Relaxed structures: I-42m Cu2ZnGeS4(001) on P43212 ZnP2(001)

1 cell of Cu2ZnGeS4(001) on 1 of ZnP2(001), with [010] along [100]; the film is strained by −4.3% and −4.3% in the plane and +5.3% along its normal. The learned potential PET-MAD placed the film on the substrate, for up to three pairs of terminations. DFT then relaxed up to 6 Å on each side of the interface, with the rest of the substrate held and the rest of the film rigid, and the same atoms of each slab alone.

The interface (10 Cu, 5 Ge, 16 P, 20 S and 13 Zn atoms), relaxed in r2SCAN+rVV10:
64
Lattice="5.0366 0 0 0 5.0366 0 0 0 57.6" pbc="T T F"
P 3.63 1.012 6.641
Zn 2.032 4.403 7.049
P 0.034 0.035 8.036
P 2.632 2.392 7.991
P 0.971 1.59 9.234
Zn 4.339 3.268 9.381
Zn 1.743 0.681 11.233
P 3.431 4.037 11.387
P 2.56 2.422 12.616
P 4.995 4.94 12.581
P 4.124 1.519 13.81
Zn 0.775 3.2 13.964
Zn 3.2 0.775 15.825
P 1.519 4.124 15.979
P 2.422 2.56 17.173
P 4.94 4.995 17.208
P 4.042 3.426 18.405
Zn 0.681 1.74 18.546
Zn 3.274 4.317 20.419
P 1.558 0.936 20.548
P 0.001 0.054 21.797
P 2.454 2.541 21.757
P 0.966 3.505 22.972
Zn 4.284 1.908 23.116
Cu 2.144 4.233 24.66
S 3.739 3.002 25.502
S 1.113 0.864 25.562
Zn 5.007 4.397 26.876
Ge 2.454 1.888 26.982
S 3.705 0.626 28.326
S 1.237 3.149 28.358
Cu 4.975 1.883 29.706
Cu 2.472 4.422 29.735
S 1.176 0.602 31.104
S 3.755 3.186 31.104
Zn 2.472 1.888 32.505
Ge 4.989 4.406 32.507
S 3.762 0.6 33.911
S 1.179 3.177 33.909
Cu 4.984 1.894 35.293
Cu 2.464 4.411 35.292
S 1.237 0.667 36.676
S 3.694 3.12 36.676
Ge 2.471 1.888 38.079
Zn 4.99 4.406 38.077
S 3.698 0.659 39.481
S 1.244 3.118 39.483
Cu 4.982 1.893 40.864
Cu 2.466 4.412 40.865
S 1.176 0.602 42.248
S 3.755 3.186 42.248
Zn 2.472 1.888 43.649
Ge 4.989 4.406 43.651
S 3.762 0.6 45.055
S 1.179 3.177 45.054
Cu 2.462 4.412 46.427
Cu 4.981 1.897 46.458
S 1.242 0.647 47.813
S 3.692 3.147 47.813
Ge 2.47 1.894 49.209
Zn 4.988 4.413 49.267
S 3.859 0.882 50.644
S 1.085 2.915 50.642
Cu 2.482 4.408 50.984

The strained slab of I-42m Cu2ZnGeS4(001) alone (10 Cu, 5 Ge, 20 S and 5 Zn atoms), relaxed in r2SCAN+rVV10:
40
Lattice="5.0366 0 0 0 5.0366 0 0 0 40.32" pbc="T T F"
Cu 2.463 4.397 7.255
S 1.073 0.868 7.583
S 3.855 2.891 7.583
Ge 2.465 1.879 9.034
Zn 4.984 4.397 8.969
S 3.693 0.627 10.421
S 1.238 3.13 10.422
Cu 4.986 1.877 11.79
Cu 2.467 4.396 11.812
S 1.177 0.584 13.184
S 3.756 3.168 13.184
Zn 2.473 1.871 14.585
Ge 4.991 4.389 14.587
S 3.764 0.582 15.991
S 1.181 3.159 15.989
Cu 4.985 1.877 17.373
Cu 2.465 4.394 17.372
S 1.238 0.65 18.756
S 3.696 3.103 18.756
Ge 2.472 1.871 20.159
Zn 4.992 4.389 20.157
S 3.699 0.641 21.562
S 1.245 3.101 21.563
Cu 4.983 1.875 22.944
Cu 2.467 4.395 22.945
S 1.177 0.584 24.328
S 3.756 3.168 24.328
Zn 2.473 1.871 25.729
Ge 4.991 4.389 25.731
S 3.764 0.582 27.135
S 1.181 3.159 27.134
Cu 4.982 1.88 28.538
Cu 2.464 4.394 28.507
S 1.243 0.63 29.894
S 3.693 3.13 29.894
Ge 2.472 1.877 31.289
Zn 4.99 4.395 31.347
S 3.86 0.865 32.724
S 1.087 2.897 32.722
Cu 2.483 4.39 33.065
